Relaxed structures: P63/mmc Al5C3N(0001) on R3m MoS2(0001)

1 cell of Al5C3N(0001) on 1 of MoS2(0001), with [2-1-10] along [1-210]; the film is strained by −4.4% and −4.4% in the plane and +1.9% along its normal. The learned potential PET-MAD placed the film on the substrate, for up to three pairs of terminations. DFT then relaxed up to 6 Å on each side of the interface, with the rest of the substrate held and the rest of the film rigid, and the same atoms of each slab alone.

The interface (10 Al, 6 C, 4 Mo, 2 N and 8 S atoms), relaxed in r2SCAN+rVV10:
30
Lattice="3.1776 0 0 -1.5888 2.7519 0 0 0 57.6" pbc="T T F"
S 1.587 0.927 7.101
Mo -0.003 0.009 8.655
S 1.587 0.928 10.209
S 0 0 13.244
Mo 0 1.835 14.798
S 0 0 16.353
S 0 1.835 19.447
Mo 1.589 0.917 21.001
S 0 1.835 22.556
S 0.009 0.015 25.574
Mo 0.009 1.849 27.125
S 0.009 0.015 28.669
Al 0.007 0.023 31.273
C 1.604 0.936 31.673
Al 1.607 0.935 33.596
C 0.019 0.018 34.608
Al 0.019 1.853 35.613
C 0.019 1.852 37.529
Al 0.019 0.018 37.852
N 0.02 0.017 39.897
Al 0.02 1.852 39.895
Al 0.021 0.019 41.942
C 0.021 1.854 42.266
Al 0.022 1.854 44.179
C 0.023 0.02 45.184
Al 1.611 0.937 46.188
C 1.612 0.933 48.091
Al 0.022 0.015 48.443
Al 1.613 0.933 50.384
N 0.025 0.016 50.522

The strained slab of P63/mmc Al5C3N(0001) alone (10 Al, 6 C and 2 N atoms), relaxed in r2SCAN+rVV10:
18
Lattice="3.1776 0 0 -1.5888 2.7519 0 0 0 33.6" pbc="T T F"
Al 0.012 0.022 7.232
C 1.601 0.939 7.527
Al 1.602 0.94 9.456
C 0.013 0.023 10.467
Al 0.013 1.858 11.475
C 0.013 1.859 13.39
Al 0.013 0.025 13.712
N 0.014 0.024 15.757
Al 0.014 1.859 15.755
Al 0.015 0.026 17.802
C 0.015 1.861 18.127
Al 0.016 1.861 20.039
C 0.017 0.027 21.044
Al 1.606 0.944 22.048
C 1.606 0.94 23.952
Al 0.016 0.022 24.303
Al 1.607 0.94 26.245
N 0.019 0.023 26.383

The interface (10 Al, 6 C, 4 Mo, 2 N and 8 S atoms), relaxed in r2SCAN+rVV10:
30
Lattice="3.1776 0 0 -1.5888 2.7519 0 0 0 57.6" pbc="T T F"
S 1.587 0.927 7.034
Mo -0.003 0.009 8.589
S 1.587 0.928 10.143
S 0 0 13.177
Mo 0 1.835 14.732
S 0 0 16.287
S 0 1.835 19.38
Mo 1.589 0.917 20.934
S 0 1.835 22.489
S 1.577 0.903 25.51
Mo 1.577 2.738 27.062
S 1.577 0.903 28.608
N -0.021 1.819 31.411
Al 1.568 0.901 31.467
Al -0.018 1.817 33.466
C 1.568 0.902 33.837
Al 1.566 0.903 35.748
C -0.023 1.821 36.76
Al 1.566 2.737 37.764
C 1.564 2.738 39.677
Al -0.025 1.821 39.999
N -0.025 1.819 42.044
Al 1.563 2.737 42.043
Al -0.026 1.819 44.09
C 1.562 2.736 44.414
Al 1.564 2.734 46.324
C -0.025 1.817 47.316
Al 1.567 0.9 48.343
C 1.561 0.901 50.271
Al -0.028 1.818 50.59

The strained slab of P63/mmc Al5C3N(0001) alone (10 Al, 6 C and 2 N atoms), relaxed in r2SCAN+rVV10:
18
Lattice="3.1776 0 0 -1.5888 2.7519 0 0 0 33.6" pbc="T T F"
N -0.025 1.818 7.206
Al 1.564 0.901 7.341
Al -0.024 1.819 9.286
C 1.565 0.901 9.634
Al 1.565 0.902 11.545
C -0.024 1.82 12.554
Al 1.565 2.737 13.558
C 1.563 2.738 15.471
Al -0.026 1.82 15.793
N -0.026 1.819 17.838
Al 1.563 2.736 17.837
Al -0.027 1.818 19.884
C 1.562 2.735 20.208
Al 1.563 2.734 22.118
C -0.025 1.816 23.11
Al 1.566 0.899 24.137
C 1.56 0.9 26.066
Al -0.029 1.818 26.384
